Relaxed structures from a DFT study of In on Si's site next to interstitial Na in Si (Fd-3m)

They can include metastable forms, forms that only their symmetry keeps from distorting, and reference structures, such as a clean host or a free molecule. Many lattices were held, and may come from another functional. Learned potentials proposed many of the starting structures, and made any amorphous part.

A supercell with the defect (1 In, 1 Na and 215 Si atoms), relaxed in r2SCAN:
217
Lattice="16.3327 0 0 0 0 16.3327 0 -16.3327 0" pbc="T T T"
Si 6.021 -15.572 0.6
Si 8.928 -2.145 0.6
Si 0.681 -15.653 0.681
Na 8.824 -15.674 0.703
Si 11.622 -15.649 0.678
Si 3.37 -12.906 0.686
Si 8.85 -12.877 0.677
Si 14.303 -12.924 0.682
Si 0.673 -10.198 0.68
Si 6.12 -10.2 0.68
Si 11.575 -10.196 0.682
Si 3.398 -7.486 0.681
Si 8.846 -7.485 0.681
Si 14.301 -7.493 0.68
Si 0.68 -4.768 0.681
Si 6.126 -4.763 0.686
Si 11.593 -4.796 0.686
Si 3.403 -2.04 0.686
Si 14.299 -2.047 0.68
Si 4.729 -14.26 2.029
Si 15.657 -14.29 2.043
Si 2.023 -11.55 2.044
Si 12.964 -11.535 2.037
Si 4.759 -8.844 2.044
Si 10.209 -8.842 2.043
Si 15.653 -8.847 2.042
Si 2.01 -6.156 2.043
Si 7.484 -6.128 2.044
Si 12.949 -6.143 2.044
Si 10.24 -3.437 2.029
Si 15.655 -3.408 2.044
Si 2.039 -0.683 2.044
Si 10.313 -14.186 2.125
Si 7.476 -11.554 2.052
Si 4.698 -3.469 2.052
Si 12.945 -0.691 2.052
In 7.327 -0.84 2.2
Si 3.403 -15.658 3.401
Si 14.299 -15.652 3.408
Si 0.681 -12.929 3.407
Si 6.125 -12.938 3.402
Si 3.4 -10.208 3.405
Si 8.847 -10.2 3.408
Si 14.306 -10.193 3.409
Si 0.665 -7.501 3.409
Si 6.121 -7.487 3.406
Si 11.57 -7.486 3.407
Si 3.353 -4.813 3.406
Si 8.841 -4.763 3.401
Si 14.291 -4.766 3.405
Si 0.679 -2.045 3.406
Si 11.561 -2.042 3.402
Si 8.928 -15.572 3.506
Si 11.648 -12.851 3.457
Si 5.912 -2.254 3.615
Si 2.044 -14.295 4.763
Si 7.499 -14.26 4.798
Si 12.95 -14.296 4.786
Si 4.766 -11.571 4.761
Si 15.655 -11.569 4.767
Si 10.203 -11.55 4.786
Si 2.04 -8.85 4.767
Si 7.484 -8.844 4.769
Si 12.931 -8.844 4.767
Si 4.758 -6.133 4.77
Si 10.204 -6.122 4.763
Si 15.649 -6.127 4.767
Si 7.475 -3.469 4.83
Si 2.034 -3.409 4.77
Si 12.928 -3.4 4.761
Si 4.698 -0.691 4.83
Si 10.24 -0.668 4.798
Si 15.655 -0.683 4.769
Si 0.68 -15.653 6.129
Si 6.126 -15.658 6.124
Si 3.404 -12.933 6.123
Si 14.301 -12.927 6.137
Si 0.681 -10.21 6.129
Si 6.122 -10.208 6.127
Si 11.572 -10.198 6.137
Si 3.398 -7.491 6.129
Si 8.846 -7.486 6.129
Si 14.289 -7.485 6.128
Si 0.675 -4.768 6.129
Si 11.566 -4.762 6.123
Si 8.841 -2.04 6.124
Si 14.291 -2.044 6.127
Si 11.593 -15.658 6.157
Si 8.841 -12.906 6.157
Si 6.122 -4.813 6.174
Si 3.353 -2.045 6.174
Si 4.765 -14.295 7.483
Si 10.211 -14.289 7.491
Si 15.658 -14.29 7.49
Si 2.043 -11.571 7.485
Si 7.484 -11.55 7.504
Si 12.931 -11.568 7.489
Si 4.76 -8.85 7.488
Si 10.209 -8.841 7.49
Si 15.652 -8.847 7.486
Si 7.484 -6.156 7.517
Si 2.04 -6.127 7.487
Si 12.928 -6.124 7.484
Si 4.758 -3.409 7.494
Si 10.204 -3.402 7.483
Si 15.649 -3.406 7.488
Si 2.01 -0.682 7.517
Si 7.484 -0.683 7.489
Si 12.949 -0.683 7.504
Si 3.398 -15.653 8.847
Si 8.846 -15.653 8.846
Si 0.681 -12.929 8.846
Si 6.121 -12.929 8.846
Si 11.57 -12.929 8.849
Si 3.399 -10.21 8.846
Si 14.292 -10.207 8.848
Si 0.679 -7.487 8.848
Si 11.57 -7.485 8.846
Si 8.846 -4.768 8.847
Si 14.289 -4.768 8.846
Si 6.121 -2.045 8.848
Si 11.57 -2.046 8.846
Si 14.301 -15.652 8.854
Si 8.847 -10.198 8.854
Si 6.118 -7.501 8.862
Si 3.398 -4.768 8.852
Si 0.665 -2.048 8.862
Si 2.038 -14.29 10.202
Si 7.484 -14.29 10.203
Si 12.936 -14.288 10.204
Si 4.76 -11.569 10.205
Si 10.211 -11.563 10.204
Si 15.653 -11.568 10.207
Si 2.041 -8.847 10.208
Si 7.485 -8.847 10.208
Si 12.931 -8.846 10.207
Si 4.76 -6.127 10.211
Si 10.209 -6.129 10.202
Si 15.652 -6.126 10.208
Si 2.04 -3.406 10.211
Si 7.484 -3.408 10.205
Si 12.931 -3.406 10.205
Si 4.759 -0.683 10.205
Si 10.209 -0.682 10.203
Si 15.653 -0.681 10.208
Si 0.673 -15.652 11.559
Si 6.12 -15.652 11.561
Si 11.575 -15.653 11.557
Si 3.391 -12.927 11.559
Si 8.846 -12.924 11.557
Si 14.292 -12.929 11.568
Si 0.679 -10.207 11.568
Si 6.118 -10.193 11.554
Si 11.57 -10.207 11.568
Si 3.399 -7.485 11.571
Si 8.847 -7.493 11.559
Si 14.292 -7.488 11.568
Si 0.681 -4.768 11.571
Si 6.122 -4.766 11.569
Si 11.572 -4.776 11.559
Si 3.4 -2.044 11.569
Si 8.847 -2.047 11.561
Si 14.306 -2.048 11.554
Si 4.742 -14.296 12.91
Si 10.219 -14.28 12.91
Si 15.656 -14.288 12.924
Si 2.039 -11.568 12.929
Si 12.933 -11.566 12.927
Si 7.491 -11.535 12.896
Si 4.76 -8.844 12.929
Si 10.211 -8.843 12.924
Si 15.653 -8.846 12.929
Si 2.043 -6.124 12.932
Si 7.484 -6.143 12.911
Si 12.931 -6.128 12.929
Si 4.766 -3.4 12.932
Si 10.203 -3.425 12.911
Si 15.655 -3.406 12.929
Si 2.023 -0.683 12.911
Si 7.476 -0.691 12.915
Si 12.964 -0.676 12.896
Si 8.85 -15.649 14.238
Si 6.07 -12.851 14.212
Si 11.648 -2.096 14.212
Si 3.37 -15.658 14.267
Si 14.303 -15.653 14.285
Si 0.679 -12.929 14.29
Si 11.572 -12.927 14.288
Si 3.391 -10.198 14.288
Si 8.846 -10.196 14.285
Si 14.292 -10.207 14.29
Si 0.681 -7.485 14.29
Si 6.121 -7.486 14.29
Si 11.57 -7.488 14.29
Si 3.404 -4.762 14.294
Si 8.841 -4.796 14.267
Si 14.301 -4.776 14.288
Si 0.681 -2.046 14.29
Si 6.125 -2.042 14.299
Si 7.402 -14.186 15.547
Si 10.313 -0.764 15.547
Si 2.037 -14.289 15.649
Si 12.95 -14.28 15.641
Si 15.656 -11.563 15.649
Si 10.219 -11.549 15.641
Si 12.936 -8.843 15.649
Si 10.211 -6.13 15.649
Si 7.499 -3.437 15.621
Si 4.729 -0.668 15.62
Si 4.742 -11.549 15.657
Si 2.038 -8.841 15.651
Si 7.484 -8.842 15.651
Si 4.764 -6.122 15.656
Si 15.658 -6.129 15.651
Si 2.044 -3.402 15.656
Si 12.95 -3.425 15.657
Si 15.657 -0.682 15.651
